Relaxed structures: Fm-3m Yb(111) on Fm-3m Cu(111)

3 cells of Yb(111) on 7 of Cu(111), with [1-21] along [2-31]; the film is strained by +1.9% and +1.9% in the plane and −0.6% along its normal. The learned potential PET-MAD placed the film on the substrate, for up to three pairs of terminations. DFT then relaxed up to 6 Å on each side of the interface, with the rest of the substrate held and the rest of the film rigid, and the same atoms of each slab alone.

The interface (Cu42Yb12), relaxed in r2SCAN+rVV10:
54
Lattice="-1.262 6.5574 0 -5.0479 -4.3716 0 0 0 35.84" pbc="T T F"
Cu -5.047 -1.462 6.783
Cu -2.523 -1.462 6.783
Cu -3.785 0.724 6.783
Cu -1.261 0.724 6.783
Cu -5.047 2.91 6.783
Cu -2.523 2.91 6.783
Cu -1.261 5.095 6.783
Cu -5.048 -2.92 8.811
Cu -3.786 -0.734 8.811
Cu -1.262 -0.734 8.811
Cu -5.048 1.452 8.811
Cu -2.524 1.452 8.811
Cu -3.786 3.638 8.811
Cu -1.262 3.638 8.811
Cu -3.781 -2.184 10.843
Cu -5.043 0.002 10.843
Cu -2.519 0.002 10.843
Cu -6.305 2.188 10.843
Cu -3.781 2.188 10.843
Cu -1.257 2.188 10.843
Cu -2.519 4.374 10.843
Cu -5.058 -1.461 12.907
Cu -2.52 -1.45 12.9
Cu -3.786 0.731 12.88
Cu -1.249 0.728 12.903
Cu -5.051 2.931 12.902
Cu -2.528 2.921 12.899
Cu -1.265 5.096 12.899
Cu -3.794 -0.738 14.918
Cu -2.5 1.444 14.906
Cu -5.046 1.47 14.903
Cu -5.04 -2.914 15
Cu -1.236 -0.743 14.973
Cu -1.28 3.627 14.974
Cu -3.781 3.67 14.962
Cu -5.038 0.041 16.919
Cu -2.551 -0.013 16.928
Cu -3.745 2.165 16.885
Cu -3.786 -2.159 17.098
Cu -1.271 2.148 17.086
Cu -6.257 2.191 17.077
Cu -2.508 4.366 17.165
Yb -5.397 -0.831 19.469
Yb -1.576 -0.092 19.471
Yb -4.132 2.856 19.459
Yb -4.976 -2.994 22.511
Yb -3.717 0.652 22.502
Yb -2.454 4.292 22.509
Yb -3.281 -1.54 25.477
Yb -5.805 1.374 25.477
Yb -2.019 2.103 25.477
Yb -5.394 -0.807 28.619
Yb -1.608 -0.079 28.619
Yb -4.131 2.836 28.619

The strained slab of Fm-3m Yb(111) alone (Yb12), relaxed in r2SCAN+rVV10:
12
Lattice="-1.262 6.5574 0 -5.0479 -4.3716 0 0 0 23.04" pbc="T T F"
Yb -5.387 -0.824 7.297
Yb -1.601 -0.095 7.297
Yb -4.125 2.819 7.297
Yb -4.981 -3.007 10.182
Yb -3.719 0.636 10.182
Yb -2.457 4.279 10.182
Yb -3.292 -1.556 13.124
Yb -5.816 1.358 13.124
Yb -2.03 2.087 13.124
Yb -5.405 -0.823 16.267
Yb -1.619 -0.095 16.267
Yb -4.143 2.82 16.267
